Relaxed structures: amorphous SiO2/HfO2 with an oxide layer of 75% Ho and 25% W

Each slab has the added oxide between SiO2 below and HfO2 above. Learned potentials melted, quenched and relaxed it. DFT then relaxed only its middle, for up to 12 steps.

A slab (Hf24Ho6O111Si24W2), relaxed in r2SCAN:
167
Lattice="10.5 0 0 0 10.5 0 0 0 29" pbc="T T F"
O 7.371 4.934 5.047
O 4.651 5.591 5.019
O 6.246 7.569 5.234
O 1.428 1.684 5.294
O 9.384 2.866 5.289
O 2.756 3.813 5.255
Si 6.162 5.963 5.536
O 9.777 0.232 5.559
O 4.251 1.66 5.721
Si 3.29 5.213 5.838
Si 10.389 1.69 5.863
Si 2.782 2.344 5.943
O 6.855 2.518 5.899
Si 8.045 3.649 5.875
O 2.093 6.323 5.85
O 6.211 10.37 5.86
O 8.3 8.687 6.007
O 0.492 8.458 6.197
Si 6.706 8.83 6.18
Si 5.757 1.38 6.334
Si 9.676 9.382 6.442
Si 1.117 7.121 6.889
O 6.214 5.723 7.142
O 8.59 4.231 7.315
O 3.717 4.89 7.368
O 10.267 6.33 7.375
O 10.495 1.789 7.494
O 2.528 2.356 7.562
O 6.161 8.542 7.677
O 5.701 1.542 7.947
O 9.468 9.701 8.013
Si 9.78 4.975 8.141
O 0.676 4.146 8.179
Si 5.046 5.304 8.173
O 2.06 7.514 8.16
Si 1.121 2.605 8.336
O 5.292 4 9.051
O 4.888 6.633 9.094
Si 5.366 8.174 9.059
Si 5.713 2.454 9.293
Si 2.312 8.441 9.445
O 1.261 9.71 9.368
O 3.906 8.97 9.461
Si 10.113 9.497 9.483
O 9.288 5.312 9.593
O 1.284 2.136 9.847
O 7.213 2.707 9.909
O 10.034 8.011 10.133
O 4.82 1.624 10.312
O 6.373 8.547 10.281
O 9.275 10.345 10.572
O 1.974 7.595 10.802
Si 8.943 5.456 11.143
O 7.529 6.243 11.199
Si 1.317 1.864 11.423
Si 0.45 7.603 11.442
Si 7.499 2.932 11.488
Ho 4.37 0.088 11.597
Si 6.952 7.707 11.616
O 8.741 3.958 11.714
O 2.205 0.52 11.798
O 10.325 1.59 11.948
O 10.178 6.23 11.917
Si 9.091 0.586 12.006
O 7.723 1.414 12.018
O 1.8 3.15 12.251
O 6.316 3.504 12.398
O 8.1 8.457 12.415
O 5.635 7.615 12.52
O 4.018 4.661 12.551
O 0.521 8.603 12.726
O 4.425 1.657 13.037
W 4.748 3.404 13.438
O 3.588 9.208 13.376
O 9.061 0.001 13.57
Hf 1.891 10.13 13.728
Si 1.545 3.189 13.877
O 1.139 1.594 14.191
Ho 9.226 8.283 14.233
Hf 4.973 7.953 14.345
O 0.516 4.288 14.364
O 3.028 3.353 14.594
Si 8.371 0.547 15.018
O 6.955 1.258 15.013
O 5.574 3.81 15.063
O 4.519 6.304 15.161
O 6.968 7.437 15.192
O 0.589 9.498 15.195
O 2.832 0.347 15.442
O 9.398 1.535 15.752
O 8.234 9.598 15.809
O 5.141 9.202 15.936
O 7.976 4.532 16.023
Hf 6.294 5.66 15.998
O 10.398 7.134 15.961
Hf 0.874 1.116 16.244
Ho 10.376 4.777 16.358
Ho 7.056 2.659 16.62
O 1.152 2.957 16.712
Ho 3.369 3.684 16.782
W 0.736 8.467 16.972
O 2.49 8.612 17.04
Hf 6.807 8.7 17.141
Hf 3.97 10.49 17.05
O 4.913 1.801 17.379
O 5.282 4.591 17.444
O 1.909 5.31 17.526
O 10.425 10.1 17.493
O 6.37 6.819 17.788
O 2.24 0.778 17.867
O 5.759 10.065 18.221
O 8.647 1.863 18.292
O 9.248 5.276 18.273
O 0.322 7.814 18.575
O 8.326 8.695 18.653
O 3.143 3.308 18.991
Hf 9.1 0.128 19.124
O 6.508 3.294 19.311
Hf 5.715 5.233 19.267
Hf 1.991 4.968 19.428
Hf 5.66 1.407 19.464
Hf 9.163 6.855 19.455
Hf 2.002 1.763 19.61
O 0.664 3.328 19.66
Ho 8.983 3.582 19.733
O 3.899 5.648 20.004
O 7.349 0.529 20.125
O 0.292 0.565 20.059
O 3.853 0.813 20.063
O 7.512 5.726 20.113
O 0.283 5.862 20.184
O 2.107 1.929 21.732
O 5.602 1.928 21.726
O 9.111 1.931 21.724
O 2.108 7.178 21.729
O 5.605 7.179 21.729
O 9.108 7.182 21.726
O 2.106 4.656 21.922
O 5.603 4.657 21.918
O 9.104 4.659 21.919
O 2.108 9.905 21.92
O 5.604 9.907 21.924
O 9.107 9.911 21.92
Hf 0.358 0.527 22.213
Hf 3.855 0.525 22.218
Hf 7.355 0.524 22.211
Hf 0.354 5.776 22.212
Hf 3.854 5.777 22.213
Hf 7.354 5.776 22.212
Hf 2.105 3.192 23.314
Hf 5.603 3.19 23.307
Hf 9.105 3.19 23.307
Hf 2.106 8.441 23.311
Hf 5.605 8.44 23.312
Hf 9.106 8.443 23.308
O 0.355 1.901 23.684
O 3.856 1.902 23.686
O 7.356 1.901 23.677
O 0.353 4.342 23.737
O 3.855 4.343 23.74
O 7.352 4.34 23.733
O 0.356 7.153 23.68
O 3.855 7.151 23.684
O 7.357 7.151 23.68
O 0.356 9.594 23.738
O 3.854 9.592 23.744
O 7.356 9.592 23.737

A slab (Hf24Ho6O111Si24W2), relaxed in r2SCAN:
167
Lattice="10.5 0 0 0 10.5 0 0 0 30" pbc="T T F"
O 0.847 8.879 5.335
O 0.932 1.259 5.551
O 0.265 6.257 5.662
O 2.784 7.264 5.678
Si 1.23 7.497 6.106
Si 0.783 10.255 6.187
O 1.045 3.868 6.256
O 8.918 4.305 6.324
O 5.348 8.243 6.288
O 4.71 5.647 6.415
Si 4.135 7.156 6.535
Si 10.377 4.962 6.569
Si 1.398 2.364 6.68
O 9.794 10.191 6.783
O 8.168 1.87 6.906
O 2.973 2.084 6.982
O 4.761 0.127 7.072
O 6.418 3.913 7.103
O 2.071 10.156 7.205
Si 7.937 3.423 7.279
O 7.31 9.97 7.288
Si 5.804 9.42 7.356
Si 8.584 0.428 7.53
Si 3.33 0.616 7.611
Si 5.347 4.935 7.731
O 1.03 7.616 7.735
O 0.608 2.029 8.061
O 10.328 5.417 8.131
O 3.703 7.353 8.093
O 4.253 4.157 8.64
O 5.888 6.121 8.753
O 8.192 3.64 8.853
Si 0.256 6.779 8.9
O 5.713 8.797 8.86
O 9.165 0.664 9.052
O 3.46 0.611 9.219
Si 4.938 7.411 9.15
Si 0.059 1.389 9.426
O 9.503 7.789 9.425
O 1.089 0.408 10.195
Si 3.942 3.841 10.197
O 1.162 6.475 10.188
O 10.135 2.632 10.322
Si 8.776 3.462 10.325
O 2.4 3.321 10.539
Si 2.663 0.303 10.613
O 5.096 2.782 10.637
O 4.726 7.412 10.713
Si 8.792 8.349 10.769
O 7.583 9.462 10.765
O 9.166 4.891 10.927
O 7.675 2.747 11.246
O 4.03 5.097 11.183
O 3.082 9.357 11.225
O 8.007 7.12 11.499
Si 6.185 2.419 11.781
O 2.946 1.291 11.886
Si 4.136 8.34 11.905
O 9.868 8.923 11.879
O 6.134 0.833 12.018
Si 2.147 2.708 12.08
Ho 1.892 5.897 12.08
Si 6.772 9.876 12.127
Si 8.769 5.844 12.155
O 0.634 2.39 12.547
O 5.497 8.947 12.547
Ho 5.437 5.498 12.763
O 10.133 6.208 12.918
O 3.52 7.216 12.883
O 5.938 3.292 13.115
O 2.589 3.914 13.084
O 7.623 5.239 13.095
Si 9.437 9.464 13.355
O 7.844 9.784 13.35
O 10.31 0.209 13.791
Si 0.173 1.779 14.005
O 9.386 2.611 14.512
O 1.425 6.049 14.453
O 9.692 8.326 14.522
Ho 7.618 3.806 14.797
O 1.549 1.842 14.867
O 5.652 5.275 14.881
W 10.343 6.671 15.061
Ho 2.026 4.079 15.322
O 9.148 5.423 15.396
O 3.95 3.3 15.987
O 3.52 9.86 16.117
O 3.286 5.754 16.25
Ho 2.989 1.333 16.545
W 4.906 4.877 16.515
O 0.457 6.971 16.711
O 6.422 3.668 16.791
Ho 3.604 8.008 16.918
O 1.31 3.113 17.043
O 5.519 6.611 17.128
O 2.255 1.056 18.545
O 4.605 4.58 18.485
O 4.837 1.437 18.618
O 2.137 8.419 18.559
O 7.362 1.416 18.673
O 10 5.003 18.745
O 2.015 5.115 18.749
O 4.769 8.597 18.735
O 7.303 8.577 18.712
O 10.225 1.423 18.839
O 10.12 8.555 18.817
Hf 6.206 3.164 18.944
Hf 0.808 3.349 18.883
O 7.144 5.064 18.897
Hf 0.79 6.727 19.017
Hf 6.22 6.87 19.061
Hf 6.19 10.283 19.143
Hf 0.86 10.191 19.178
Hf 3.504 1.432 20.194
Hf 3.425 4.919 20.197
Hf 8.773 1.517 20.254
O 2.339 3.129 20.267
Hf 8.674 4.988 20.283
Hf 3.423 8.445 20.294
Hf 8.727 8.523 20.284
O 7.589 3.196 20.447
O 2.312 6.768 20.508
O 4.87 3.2 20.645
O 4.85 6.655 20.574
O 7.633 6.824 20.56
O 2.308 10.151 20.598
O 7.59 10.265 20.582
O 10.073 3.256 20.713
O 10.125 6.733 20.699
O 4.881 10.264 20.707
O 10.107 10.231 20.767
O 3.719 1.481 22.377
O 8.966 1.479 22.373
O 3.714 4.973 22.379
O 8.963 4.973 22.38
O 3.717 8.472 22.38
O 8.966 8.47 22.378
O 0.992 1.476 22.573
O 6.243 1.474 22.569
O 0.989 4.974 22.582
O 6.241 4.973 22.576
O 0.992 8.472 22.576
O 6.242 8.473 22.573
Hf 5.126 3.223 22.861
Hf 10.376 3.224 22.866
Hf 5.127 6.721 22.863
Hf 10.377 6.723 22.869
Hf 5.13 10.224 22.862
Hf 10.38 10.224 22.86
Hf 2.464 1.475 23.961
Hf 7.714 1.475 23.957
Hf 2.463 4.972 23.965
Hf 7.712 4.972 23.964
Hf 2.463 8.472 23.964
Hf 7.712 8.472 23.961
O 3.755 3.223 24.335
O 9.005 3.223 24.337
O 3.754 6.723 24.334
O 9.004 6.724 24.339
O 3.757 10.226 24.332
O 9.005 10.226 24.327
O 1.314 3.222 24.393
O 6.564 3.222 24.387
O 1.314 6.726 24.396
O 6.564 6.724 24.389
O 1.317 10.225 24.387
O 6.566 10.226 24.387
